Relaxed point defects in Sm2As4O9 (P-1)

Each is one defect in a periodic cell, named by the atoms that it adds and removes. Nearby atoms may have rearranged, and its site needn't be the most stable one. Unless it was free, the lattice is the bulk crystal's, which may come from another functional.

Pb in place of one As atom (As23O54PbSm12, charge -1), loosely relaxed in r2SCAN:
90
Lattice="-2.5962 -5.6946 -9.23 -8.7206 7.3448 0.0192 0.4407 9.0043 -9.2181" pbc="T T T"
As -8.423 8.618 -17.662
O -1.627 4.721 -16.001
O -8.665 9.046 -16.006
As -5.613 7.083 -15.794
As -5.236 3.92 -15.716
O -2.379 0.77 -15.39
O -4.656 5.624 -15.12
O -3.997 2.962 -14.985
Sm -9.224 6.795 -14.903
Sm -1.662 2.923 -14.677
O -6.7 7.226 -14.377
O -6.327 3.794 -14.293
O -8.169 11.131 -14.252
O -8.647 5.103 -13.272
O -9.043 8.502 -13.32
O -1.81 5.145 -13.209
Sm -4.989 2.078 -12.958
Sm -6.876 9.442 -12.965
Sm -6.134 5.535 -12.744
O -4.566 9.304 -12.677
Sm -8.066 12.882 -12.709
O -2.679 1.974 -12.635
O -10.714 6.675 -12.495
O -3.933 6.674 -12.422
O -4.261 4.206 -12.269
O -6.165 11.564 -12.224
As -9.739 5.217 -11.867
As -10.132 8.386 -11.905
As -3.294 8.376 -11.947
As -2.928 5.221 -11.834
O -6.7 3.268 -11.623
O -8.59 10.613 -11.603
O -4.997 0.203 -11.499
O -6.855 7.579 -11.483
O -4.465 -1.979 -10.289
O -6.324 5.413 -10.303
O -8.282 12.76 -10.28
As -6.933 3.707 -9.968
As -8.888 11.042 -9.955
As -5.048 -0.297 -9.818
As -6.932 7.094 -9.815
As -0.181 7.104 -9.831
O -3.476 0.382 -9.29
O -5.487 2.964 -9.194
O -5.334 7.705 -9.246
O -7.309 15.049 -9.188
O -7.448 10.316 -9.141
Pb -10.495 3.284 -8.909
As -3.897 3.554 -8.592
As -5.84 10.913 -8.59
As -1.978 -0.288 -8.472
As -3.885 6.976 -8.446
O -2.425 -1.962 -8.175
O -4.487 5.254 -8.134
O -6.432 12.605 -8.11
O -4.027 3.086 -6.923
O -5.922 10.435 -6.919
O -2.258 0.183 -6.805
O -4.178 7.387 -6.791
As -7.939 5.434 -6.562
As -1.124 5.451 -6.555
As -7.562 2.261 -6.474
As -0.759 2.27 -6.522
O -4.689 -0.923 -6.24
O -6.591 6.442 -6.174
Sm -2.748 -2.279 -5.867
O -6.97 3.969 -5.915
O -0.146 3.994 -5.939
O -6.292 1.317 -5.774
O -8.214 8.678 -5.773
Sm -4.704 5.128 -5.696
Sm -3.971 1.188 -5.466
Sm -5.894 8.565 -5.449
O -9.03 5.559 -5.161
O -2.231 5.555 -5.157
O -1.823 2.179 -5.091
O -2.675 -0.553 -4.16
O -4.577 6.858 -4.112
O -4.181 3.467 -4.041
Sm -0.538 0.441 -3.786
Sm -1.679 3.868 -3.474
O -6.924 7.676 -3.438
O -6.253 5.035 -3.261
O -8.488 9.898 -3.014
As -5.668 6.74 -2.701
As -5.26 3.574 -2.629
O -2.246 1.651 -2.517
O -9.198 5.936 -2.255
As -2.609 1.972 -0.825
O -1.341 1.128 -0.009

Pb in place of one As atom (As23O54PbSm12, charge +1), loosely relaxed in r2SCAN:
90
Lattice="-2.5962 -5.6946 -9.23 -8.7206 7.3448 0.0192 0.4407 9.0043 -9.2181" pbc="T T T"
As -8.328 8.611 -17.648
O -1.617 4.784 -16.082
O -8.721 9.057 -16.023
As -5.644 7.104 -15.758
As -5.256 3.935 -15.714
O -2.394 0.739 -15.445
O -4.69 5.628 -15.087
O -4.005 2.965 -15.021
Sm -9.246 6.759 -14.903
Sm -1.686 2.863 -14.681
O -6.786 7.183 -14.395
O -6.348 3.772 -14.307
O -8.249 11.165 -14.325
O -8.741 5.048 -13.256
O -1.835 5.039 -13.257
O -9.082 8.471 -13.323
Sm -5.028 2.063 -12.987
Sm -6.942 9.512 -13.04
Sm -6.155 5.499 -12.762
O -2.712 1.924 -12.672
Sm -8.132 12.905 -12.736
O -4.683 9.733 -12.633
O -10.754 6.643 -12.471
O -3.852 6.542 -12.422
O -6.282 11.657 -12.367
O -4.285 4.131 -12.302
As -10.165 8.361 -11.904
As -9.834 5.138 -11.845
As -2.914 5.07 -11.84
Pb -3.443 8.488 -11.677
O -6.718 3.331 -11.596
O -8.647 10.586 -11.626
O -5.031 0.159 -11.532
O -6.607 7.681 -11.539
O -8.836 14.89 -11.438
O -4.553 -2.125 -10.449
O -6.221 5.496 -10.336
O -8.219 12.721 -10.3
As -8.769 10.998 -9.952
As -5.057 -0.379 -9.881
As -6.895 3.794 -9.942
As -6.469 7.247 -9.882
As -8.746 14.404 -9.764
O -4.613 7.698 -9.734
O -3.432 0.217 -9.415
O -7.202 10.287 -9.366
O -7.093 15.001 -9.383
O -5.441 3.032 -9.201
O -3.649 -4.365 -8.974
As -3.831 3.554 -8.602
As -5.736 10.931 -8.563
As -2.014 -0.385 -8.471
As -10.742 3.602 -8.508
As -3.53 6.942 -8.365
O -4.327 5.313 -8.191
O -2.653 -2.065 -8.073
O -6.384 12.596 -8.118
O -2.351 0.157 -6.867
O -4.008 3.137 -6.924
O -4.27 7.481 -6.922
O -5.989 10.419 -6.917
As -7.639 2.295 -6.552
As -1.138 5.429 -6.607
As -8.008 5.482 -6.586
As -0.821 2.237 -6.46
O -6.636 6.465 -6.209
O -4.766 -0.909 -6.04
O -7.034 4.002 -5.995
O -6.364 1.348 -5.864
O -0.237 3.979 -5.857
Sm -4.782 5.136 -5.718
O -8.272 8.649 -5.738
Sm -2.859 -2.2 -5.607
Sm -4.049 1.247 -5.464
Sm -5.947 8.576 -5.436
O -9.072 5.588 -5.155
O -2.281 5.623 -5.239
O -1.879 2.132 -5.01
O -2.65 -0.442 -4.188
O -4.604 6.886 -4.154
O -4.182 3.494 -4.059
Sm -0.528 0.382 -3.743
Sm -1.67 3.98 -3.627
O -6.938 7.677 -3.406
O -6.249 5.063 -3.304
O -8.641 9.871 -2.997
As -5.326 3.552 -2.684
As -5.663 6.734 -2.704
O -2.437 1.039 -1.926
As -2.539 2.015 -0.444

Pb in place of one As atom (As23O54PbSm12, atomic moments summing to 0.8 μB), loosely relaxed in r2SCAN:
90
Lattice="-2.5962 -5.6946 -9.23 -8.7206 7.3448 0.0192 0.4407 9.0043 -9.2181" pbc="T T T"
As -8.486 8.638 -17.67
O -1.61 4.718 -16.008
O -8.634 9.049 -15.999
As -5.585 7.091 -15.787
As -5.217 3.923 -15.713
O -2.354 0.77 -15.344
O -4.63 5.629 -15.125
O -3.974 2.972 -14.977
Sm -9.2 6.795 -14.897
Sm -10.363 10.253 -14.634
O -6.676 7.228 -14.378
O -6.312 3.807 -14.297
O -8.158 11.126 -14.245
O -8.639 5.105 -13.251
O -9.033 8.5 -13.303
O -1.806 5.133 -13.229
Sm -4.977 2.088 -12.972
Sm -6.863 9.444 -12.954
Sm -6.129 5.537 -12.729
O -4.552 9.301 -12.691
Sm -8.033 12.887 -12.713
O -2.665 1.973 -12.608
O -10.705 6.673 -12.456
O -3.911 6.674 -12.424
O -4.252 4.21 -12.246
O -6.14 11.564 -12.208
As -3.284 8.375 -11.962
As -9.745 5.195 -11.859
As -10.113 8.386 -11.887
As -2.908 5.217 -11.837
O -6.668 3.256 -11.612
O -8.59 10.622 -11.598
O -4.991 0.187 -11.522
O -6.863 7.577 -11.482
O -4.475 -1.992 -10.307
O -6.38 5.408 -10.289
O -8.259 12.782 -10.281
As -6.998 3.706 -9.976
As -8.887 11.069 -9.953
As -5.14 -0.333 -9.865
As -0.222 7.111 -9.866
As -6.95 7.109 -9.81
O -5.342 7.7 -9.265
O -3.648 0.366 -9.163
O -5.624 2.996 -9.067
O -7.457 10.329 -9.131
O -7.435 15.095 -9.06
Pb -10.48 3.252 -8.883
As -3.962 3.543 -8.617
As -5.854 10.943 -8.595
As -2.093 -0.309 -8.508
As -3.885 6.982 -8.468
O -2.457 -1.993 -8.183
O -4.478 5.262 -8.145
O -6.47 12.622 -8.101
O -4.008 3.092 -6.94
O -5.904 10.455 -6.925
O -2.211 0.184 -6.845
O -4.171 7.404 -6.812
As -7.927 5.428 -6.566
As -1.093 5.469 -6.56
As -7.553 2.263 -6.47
As -0.734 2.28 -6.546
O -4.656 -0.921 -6.228
O -6.584 6.442 -6.185
O -6.967 3.971 -5.895
O -0.145 3.999 -5.919
Sm -2.742 -2.289 -5.827
O -6.282 1.32 -5.773
O -8.193 8.683 -5.8
Sm -4.689 5.138 -5.716
Sm -3.966 1.202 -5.482
Sm -5.877 8.57 -5.475
O -9.024 5.565 -5.168
O -2.223 5.57 -5.18
O -1.81 2.164 -5.125
O -2.658 -0.552 -4.173
O -4.167 3.466 -4.069
O -4.559 6.864 -4.124
Sm -0.509 0.434 -3.827
Sm -1.654 3.876 -3.543
O -6.902 7.686 -3.452
O -6.224 5.036 -3.259
O -8.497 9.89 -3.029
As -5.646 6.751 -2.714
O -2.28 1.667 -2.584
As -5.229 3.575 -2.646
O -9.143 5.955 -2.275
As -2.566 1.966 -0.894
O -1.286 1.102 -0.122

Pb in place of one As atom (As23O54PbSm12, charge +3), loosely relaxed in r2SCAN:
90
Lattice="-2.5962 -5.6946 -9.23 -8.7206 7.3448 0.0192 0.4407 9.0043 -9.2181" pbc="T T T"
As -8.37 8.766 -17.65
O -8.612 9.115 -15.969
As -5.233 3.974 -15.755
As -5.624 7.161 -15.727
O -2.375 0.778 -15.385
O -4.744 5.638 -15.051
O -3.949 3.054 -15.046
Sm -9.19 6.843 -14.899
Sm -10.342 10.269 -14.792
O -6.369 3.696 -14.372
O -6.769 7.241 -14.374
O -8.225 11.175 -14.165
O -1.641 5.077 -13.356
O -8.66 5.055 -13.275
O -9.023 8.606 -13.322
Sm -4.934 2.045 -13.147
Sm -6.259 5.466 -12.837
O -2.665 6.017 -12.753
Sm -6.857 9.536 -12.808
Sm -8.094 13 -12.67
O -2.609 2.16 -12.616
O -10.685 6.749 -12.604
O -4.474 9.636 -12.437
O -4.785 3.974 -12.056
As -9.805 5.224 -11.903
As -10.084 8.424 -11.928
As -3.1 8.792 -11.787
O -4.845 0.23 -11.626
O -7.005 7.402 -11.557
O -8.558 10.661 -11.491
Pb -2.796 4.256 -11.302
O -7.118 2.186 -11.088
O -4.463 -2.019 -10.515
O -6.863 4.999 -10.493
O -8.185 12.88 -10.276
As -5.166 -0.34 -10.012
As -6.953 6.867 -9.914
O -5.192 7.174 -9.785
As -0.08 7.235 -9.822
As -8.453 11.114 -9.816
As -7.417 3.467 -9.706
O -6.758 10.502 -9.639
O -3.609 -4.389 -9.232
O -3.768 0.328 -9.12
O -7.289 15.203 -9.058
O -5.992 2.985 -8.802
As -3.842 6.828 -8.654
As -4.225 3.311 -8.613
As -10.782 3.669 -8.624
As -2.202 -0.368 -8.505
As -5.489 11.134 -8.549
O -2.825 -2.063 -8.164
O -4.407 5.106 -8.249
O -6.33 12.713 -8.131
O -4.334 7.388 -7.094
O -2.084 -4.176 -6.979
O -5.958 10.518 -6.983
O -4.13 3.005 -6.918
O -2.34 0.071 -6.836
As -1.074 5.478 -6.721
As -0.815 2.278 -6.551
As -7.974 5.434 -6.522
As -7.593 2.285 -6.366
O -6.623 6.448 -6.161
O -0.208 4 -5.982
O -4.732 -0.926 -5.919
Sm -4.695 5.124 -5.872
O -7.009 4.033 -5.772
O -8.248 8.691 -5.836
Sm -2.763 -2.178 -5.664
Sm -5.938 8.612 -5.698
O -6.349 1.321 -5.645
Sm -4.038 1.209 -5.449
O -2.272 5.605 -5.391
O -1.865 2.167 -5.099
O -9.048 5.669 -5.119
O -4.547 6.849 -4.256
O -2.684 -0.345 -4.111
O -4.135 3.662 -4.028
Sm -9.204 7.815 -3.8
Sm -1.619 4.022 -3.718
O -6.832 7.872 -3.397
O -6.577 2.855 -3.136
O -8.583 9.954 -3.112
As -5.547 6.936 -2.885
As -5.103 3.495 -2.569
O -5.994 5.351 -2.458
O -2.411 1.321 -2.253
O -9.051 6.07 -2.245
As -2.484 2.088 -0.624

Pb in place of one As atom (As23O54PbSm12, charge +2, atomic moments summing to 0.9 μB), loosely relaxed in r2SCAN:
90
Lattice="-2.5962 -5.6946 -9.23 -8.7206 7.3448 0.0192 0.4407 9.0043 -9.2181" pbc="T T T"
As -8.209 8.663 -17.636
O -1.692 4.722 -16.19
O -8.779 9.044 -16.045
As -5.263 3.938 -15.724
As -5.656 7.188 -15.737
O -2.481 0.782 -15.374
O -4.682 5.65 -15.379
Sm -9.305 6.818 -14.953
O -4.335 8.042 -15.04
O -3.974 3.127 -14.866
Sm -10.35 10.271 -14.71
O -6.852 7.147 -14.4
O -6.365 3.858 -14.305
O -8.165 11.049 -14.264
O -1.574 5.055 -13.315
O -9.134 8.543 -13.3
O -8.825 5.097 -13.25
Sm -5.078 2.006 -13.104
O -4.209 6.339 -12.861
Sm -6.865 9.451 -12.882
Sm -8.021 12.957 -12.871
Sm -6.532 5.554 -12.657
O -2.135 -0.595 -12.552
O -2.681 2.22 -12.477
O -4.493 9.502 -12.451
O -4.283 5.068 -12.379
O -6.195 11.61 -12.418
As -9.95 5.236 -11.859
As -10.159 8.381 -11.865
As -3.151 8.678 -11.745
O -5.013 0.19 -11.567
O -6.242 3.297 -11.56
Pb -2.24 4.324 -11.39
O -6.955 7.579 -11.426
O -8.623 10.483 -11.404
O -4.544 -2.087 -10.491
O -8.152 12.744 -10.406
O -6.618 5.374 -10.221
As -6.987 3.573 -10.003
As -5.064 -0.357 -9.916
As -8.32 11.027 -9.764
As -8.591 14.463 -9.833
As -6.926 7.14 -9.732
O -6.629 10.45 -9.703
O -3.3 -4.376 -9.489
O -3.45 0.236 -9.411
O -5.215 7.579 -9.397
O -5.732 2.996 -8.866
As -10.612 3.651 -8.569
As -4.034 3.49 -8.509
As -5.427 10.983 -8.476
As -2.067 -0.407 -8.434
As -3.85 6.928 -8.431
O -6.222 12.616 -8.162
O -2.705 -2.11 -8.105
O -4.483 5.225 -8.109
O -6.078 10.429 -6.96
O -2.449 0.082 -6.825
O -4.038 3.091 -6.826
O -4.236 7.39 -6.805
As -8.006 5.44 -6.634
As -1.194 5.458 -6.624
As -7.574 2.212 -6.488
As -0.833 2.237 -6.494
O -6.661 6.445 -6.237
O -7.069 3.978 -5.907
O -0.285 3.992 -5.918
O -6.31 1.26 -5.794
O -8.26 8.667 -5.789
Sm -4.809 5.124 -5.685
Sm -2.852 -2.312 -5.58
Sm -5.952 8.561 -5.514
Sm -4.036 1.2 -5.404
O -9.096 5.63 -5.232
O -2.326 5.617 -5.235
O -1.872 2.086 -5.039
O -4.617 6.912 -4.156
O -2.687 -0.535 -4.038
O -4.151 3.469 -3.995
Sm -9.209 7.751 -3.765
Sm -1.751 3.943 -3.65
O -6.914 7.718 -3.428
O -6.197 5.065 -3.297
O 0.047 2.575 -3.092
As -5.669 6.749 -2.706
As -5.303 3.539 -2.635
O -9.12 5.93 -2.28
O -2.45 1.208 -2.194
As -2.338 1.966 -0.565
O -7.345 5.988 -0.271

Pb in place of one As atom (As23O54PbSm12, atomic moments summing to 0.8 μB), relaxed in HSE06:
90
Lattice="-2.5962 -5.6946 -9.23 -8.7206 7.3448 0.0192 0.4407 9.0043 -9.2181" pbc="T T T"
As -8.499 8.627 -17.656
O -1.663 4.703 -15.984
O -8.653 9.059 -15.998
As -5.557 7.107 -15.774
As -5.213 3.924 -15.7
O -2.347 0.764 -15.317
O -4.627 5.63 -15.132
O -3.982 2.969 -14.953
Sm -9.188 6.812 -14.892
Sm -10.371 10.251 -14.629
O -6.644 7.233 -14.37
O -6.312 3.814 -14.293
O -8.157 11.125 -14.24
O -8.645 5.138 -13.259
O -9.03 8.495 -13.294
O -1.798 5.132 -13.197
Sm -4.98 2.105 -12.967
Sm -6.858 9.45 -12.938
Sm -6.129 5.539 -12.745
O -4.545 9.308 -12.691
Sm -8.03 12.876 -12.709
O -2.672 1.975 -12.61
O -3.895 6.676 -12.457
O -10.718 6.676 -12.441
O -4.263 4.224 -12.279
O -6.146 11.576 -12.224
As -3.271 8.374 -11.986
As -9.742 5.207 -11.869
As -10.127 8.378 -11.901
As -2.929 5.222 -11.836
O -5.016 0.187 -11.553
O -6.672 3.263 -11.631
O -8.554 10.615 -11.6
O -6.837 7.577 -11.497
O -4.525 -1.978 -10.326
O -6.337 5.412 -10.319
O -8.29 12.778 -10.297
As -6.927 3.706 -9.987
As -8.89 11.062 -9.972
As -5.174 -0.352 -9.926
As -0.232 7.103 -9.888
As -6.954 7.079 -9.844
O -3.617 0.364 -9.234
O -5.492 2.991 -9.188
O -5.398 7.689 -9.206
O -7.485 10.355 -9.102
O -7.448 15.054 -9.058
Pb -10.482 3.135 -8.875
As -3.915 3.573 -8.564
As -5.873 10.932 -8.57
As -2.241 -0.357 -8.441
As -3.927 6.985 -8.439
O -2.457 -2.02 -8.2
O -4.489 5.263 -8.101
O -6.452 12.618 -8.077
O -4.044 3.087 -6.907
O -5.924 10.453 -6.905
O -2.219 0.202 -6.846
O -4.188 7.411 -6.79
As -0.699 2.32 -6.514
As -7.92 5.419 -6.548
As -1.089 5.472 -6.53
As -7.542 2.254 -6.448
O -4.606 -0.924 -6.232
O -6.584 6.428 -6.14
O -6.963 3.962 -5.904
O -0.126 4.006 -5.907
Sm -2.748 -2.358 -5.782
O -8.189 8.691 -5.765
O -6.279 1.31 -5.741
Sm -4.697 5.14 -5.69
Sm -5.881 8.566 -5.47
Sm -3.979 1.215 -5.43
O -9.031 5.526 -5.17
O -2.216 5.545 -5.162
O -1.805 2.171 -5.123
O -2.646 -0.539 -4.192
O -4.175 3.468 -4.059
O -4.557 6.87 -4.128
Sm -0.503 0.448 -3.799
Sm -1.665 3.842 -3.518
O -6.9 7.69 -3.466
O -6.223 5.04 -3.269
O -8.492 9.904 -3.042
As -5.652 6.752 -2.732
O -2.235 1.647 -2.567
As -5.242 3.586 -2.648
O -9.126 5.946 -2.286
As -2.592 1.914 -0.877
O -1.3 1.104 -0.095

Pb in place of one As atom (As23O54PbSm12, charge -1), relaxed in HSE06:
90
Lattice="-2.5962 -5.6946 -9.23 -8.7206 7.3448 0.0192 0.4407 9.0043 -9.2181" pbc="T T T"
As -8.437 8.617 -17.653
O -1.663 4.718 -15.981
O -8.68 9.054 -16.007
As -5.598 7.076 -15.775
As -5.233 3.915 -15.696
O -2.37 0.757 -15.361
O -4.657 5.615 -15.119
O -4.001 2.956 -14.96
Sm -9.221 6.803 -14.895
Sm -1.669 2.916 -14.68
O -6.69 7.211 -14.373
O -6.331 3.796 -14.286
O -8.17 11.127 -14.25
O -8.657 5.123 -13.269
O -9.04 8.5 -13.322
O -1.809 5.155 -13.204
Sm -6.871 9.449 -12.958
Sm -4.985 2.086 -12.949
Sm -6.135 5.532 -12.749
O -4.563 9.311 -12.697
Sm -8.068 12.876 -12.716
O -2.677 1.981 -12.649
O -10.718 6.678 -12.49
O -3.933 6.678 -12.421
O -4.269 4.219 -12.292
O -6.174 11.576 -12.248
As -3.3 8.38 -11.969
As -9.755 5.22 -11.878
As -10.138 8.386 -11.922
As -2.937 5.228 -11.849
O -6.681 3.261 -11.624
O -8.573 10.604 -11.608
O -4.974 0.202 -11.522
O -6.835 7.58 -11.501
O -4.482 -1.979 -10.321
O -6.333 5.411 -10.325
O -8.295 12.762 -10.305
As -6.921 3.708 -9.981
As -8.879 11.045 -9.973
As -0.174 7.102 -9.863
As -5.042 -0.302 -9.848
As -6.924 7.091 -9.843
O -3.926 -4.541 -9.256
O -3.479 0.349 -9.29
O -5.477 2.992 -9.197
O -5.34 7.683 -9.243
O -7.321 15.028 -9.18
O -7.448 10.343 -9.14
Pb -10.52 3.297 -8.869
As -3.899 3.562 -8.566
As -5.85 10.916 -8.563
As -1.989 -0.293 -8.453
As -3.898 6.977 -8.431
O -2.413 -1.966 -8.142
O -4.473 5.257 -8.11
O -6.419 12.606 -8.085
O -4.044 3.089 -6.906
O -5.943 10.433 -6.901
O -2.283 0.191 -6.802
O -4.195 7.399 -6.787
As -7.554 2.261 -6.457
As -0.75 2.272 -6.506
As -7.926 5.427 -6.55
As -1.112 5.445 -6.538
O -4.676 -0.939 -6.214
O -6.581 6.429 -6.148
Sm -2.743 -2.28 -5.853
O -6.967 3.965 -5.913
O -0.142 3.989 -5.941
O -6.296 1.31 -5.758
O -8.218 8.67 -5.758
Sm -4.698 5.135 -5.691
Sm -3.973 1.178 -5.476
Sm -5.899 8.559 -5.452
O -9.023 5.54 -5.163
O -2.225 5.535 -5.157
O -1.824 2.18 -5.091
O -2.667 -0.547 -4.165
O -4.575 6.858 -4.116
O -4.189 3.486 -4.045
Sm -0.533 0.452 -3.782
Sm -1.685 3.855 -3.478
O -6.921 7.68 -3.46
O -6.253 5.039 -3.259
O -8.499 9.908 -3.041
As -5.675 6.741 -2.72
As -5.27 3.579 -2.645
O -2.232 1.645 -2.53
O -9.167 5.937 -2.277
As -2.596 1.973 -0.847

Pb in place of one As atom (As23O54PbSm12, charge +1), loosely relaxed in HSE06:
90
Lattice="-2.5962 -5.6946 -9.23 -8.7206 7.3448 0.0192 0.4407 9.0043 -9.2181" pbc="T T T"
As -8.516 8.638 -17.617
O -8.744 9.072 -15.971
As -5.666 7.104 -15.788
As -5.199 3.914 -15.686
O -2.388 0.732 -15.27
O -4.665 5.655 -15.173
O -3.896 3.047 -14.94
Sm -9.224 6.762 -14.888
Sm -1.657 2.777 -14.486
O -6.742 7.19 -14.377
O -8.293 11.222 -14.351
O -6.28 3.79 -14.274
O -1.861 5.093 -13.351
O -8.674 5.084 -13.263
O -9.067 8.491 -13.289
Sm -4.992 2.08 -12.899
Sm -6.891 9.459 -12.945
Sm -6.144 5.532 -12.735
O -4.593 9.339 -12.685
Sm -8.053 12.912 -12.743
O -2.669 1.942 -12.566
O -10.711 6.641 -12.474
O -3.885 6.688 -12.543
O -4.27 4.22 -12.272
O -6.205 11.584 -12.284
As -3.337 8.411 -11.956
As -9.739 5.207 -11.86
As -2.921 5.225 -11.922
As -10.129 8.321 -11.855
O -6.682 3.27 -11.613
O -8.609 10.626 -11.644
O -4.925 0.16 -11.454
O -6.809 7.59 -11.502
O -4.555 -2.073 -10.293
O -6.301 5.426 -10.324
O -8.265 12.781 -10.32
As -6.846 3.717 -9.957
As -8.872 11.066 -9.995
As -0.25 7.07 -9.869
As -4.926 -0.361 -9.794
As -6.885 7.109 -9.835
Pb -10.474 3.002 -9.47
O -3.195 0.037 -9.403
O -5.346 2.997 -9.29
O -5.298 7.701 -9.25
O -7.434 10.349 -9.187
O -7.438 15.099 -9.102
As -5.861 10.947 -8.568
As -3.841 3.618 -8.544
As -1.864 -0.536 -8.383
As -3.875 6.99 -8.409
O -2.612 -2.329 -8.138
O -4.485 5.276 -8.087
O -6.486 12.628 -8.071
O -10.469 4.088 -7.344
O -4.05 3.092 -6.904
O -5.95 10.446 -6.908
O -2.315 -0.052 -6.801
O -4.171 7.413 -6.764
As -7.577 2.315 -6.49
As -0.714 2.286 -6.499
As -1.137 5.449 -6.49
As -7.946 5.523 -6.51
O -4.777 -0.869 -6.195
O -6.564 6.46 -6.068
O -7.01 4.006 -5.937
O -0.154 3.971 -5.935
Sm -2.923 -2.158 -5.67
O -6.354 1.37 -5.726
Sm -4.713 5.145 -5.667
O -8.186 8.697 -5.731
Sm -4.026 1.237 -5.46
Sm -5.87 8.573 -5.429
O -1.822 2.138 -5.111
O -2.231 5.522 -5.101
O -9.008 5.617 -5.089
O -2.699 -0.477 -4.154
O -4.551 6.861 -4.078
O -4.192 3.456 -4.04
Sm -0.526 0.424 -3.823
Sm -1.722 3.808 -3.45
O -6.912 7.69 -3.391
O -6.236 5.036 -3.254
O -8.51 9.866 -2.898
As -5.656 6.73 -2.693
As -5.287 3.554 -2.645
O -2.277 1.599 -2.529
O -9.196 5.954 -2.261
As -2.606 1.863 -0.834
O -1.273 1.006 -0.11
